Relaxed crystal structures

RbF·H2O (Pnma), relaxed in r2SCAN:
{"group": "Pnma", "cell": {"a": 7.987, "b": 4.168, "c": 8.295}, "sites": [["Rb", "4c", 0.2406, 0.25, 0.0469], ["O", "4c", 0.4943, 0.25, 0.798], ["H", "8d", 0.0325, 0.0619, 0.7644], ["F", "4c", 0.398, 0.25, 0.3594]]}

RbBrClF (P4mm), relaxed in r2SCAN:
{"group": "P4mm", "cell": {"a": 3.974, "c": 7.218}, "sites": [["Rb", "1b", 0.5, 0.5, 0.965], ["F", "1a", 0, 0, 0.0373], ["Br", "1a", 0, 0, 0.3405], ["Cl", "1a", 0, 0, 0.6534]]}

RbBr2F (P4/mmm), relaxed in r2SCAN:
{"group": "P4/mmm", "cell": {"a": 4.034, "c": 7.336}, "sites": [["Rb", "1a", 0, 0, 0], ["Br", "2h", 0.5, 0.5, 0.339], ["F", "1c", 0.5, 0.5, 0]]}

Rb2Br3ClF2 (P4mm), relaxed in r2SCAN:
{"group": "P4mm", "cell": {"a": 4.007, "c": 14.602}, "sites": [["Rb", "1b", 0.5, 0.5, 0.979], ["Rb", "1b", 0.5, 0.5, 0.4702], ["F", "1a", 0, 0, 0.0016], ["Br", "1a", 0, 0, 0.1552], ["Cl", "1a", 0, 0, 0.3087], ["F", "1a", 0, 0, 0.4943], ["Br", "1a", 0, 0, 0.6495], ["Br", "1a", 0, 0, 0.8126]]}

Rb2Br3ClF2 (I4mm), relaxed in r2SCAN:
{"group": "I4mm", "cell": {"a": 5.665, "c": 14.608}, "sites": [["Rb", "4b", 0, 0.5, 0.4746], ["F", "2a", 0, 0, -0.0003], ["Br", "2a", 0, 0, 0.154], ["Cl", "2a", 0, 0, 0.3074], ["F", "2a", 0, 0, 0.494], ["Br", "2a", 0, 0, 0.649], ["Br", "2a", 0, 0, 0.812]]}

Rb2Br3ClF2 (P4mm), relaxed in r2SCAN:
{"group": "P4mm", "cell": {"a": 5.622, "c": 7.308}, "sites": [["Rb", "2c", 0.5, 0, 0], ["F", "1a", 0, 0, 0.1043], ["Br", "1a", 0, 0, 0.4005], ["Cl", "1a", 0, 0, 0.7127], ["F", "1b", 0.5, 0.5, 0.9763], ["Br", "1b", 0.5, 0.5, 0.3177], ["Br", "1b", 0.5, 0.5, 0.6396]]}

Rb3WO3F3 (R3), relaxed in r2SCAN:
{"group": "R3", "cell": {"a": 6.482, "c": 15.697}, "sites": [["W", "3a", 0, 0, 0.021], ["Rb", "3a", 0, 0, 0.5105], ["Rb", "3a", 0, 0, 0.2683], ["Rb", "3a", 0, 0, 0.7705], ["O", "9b", 0.0748, 0.2747, 0.0708], ["F", "9b", 0.9384, 0.7448, 0.9281]]}

Rb2Br3ClF2 (P4/nmm), relaxed in r2SCAN:
{"group": "P4/nmm", "origin": 1, "cell": {"a": 5.627, "c": 14.634}, "sites": [["Rb", "2a", 0, 0, 0], ["Rb", "2b", 0, 0, 0.5], ["F", "2c", 0, 0.5, 0.0384], ["Br", "2c", 0, 0.5, 0.1919], ["Cl", "2c", 0, 0.5, 0.3454], ["F", "2c", 0, 0.5, 0.5326], ["Br", "2c", 0, 0.5, 0.6858], ["Br", "2c", 0, 0.5, 0.8488]]}

Rb2Br3ClF2 (R3m), relaxed in r2SCAN:
{"group": "R3m", "cell": {"a": 4.876, "c": 41.897}, "sites": [["Rb", "3a", 0, 0, 0], ["Rb", "3a", 0, 0, 0.467], ["F", "3a", 0, 0, 0.6884], ["Br", "3a", 0, 0, 0.7352], ["F", "3a", 0, 0, 0.7827], ["Br", "3a", 0, 0, 0.1786], ["Br", "3a", 0, 0, 0.2385], ["Cl", "3a", 0, 0, 0.2968]]}
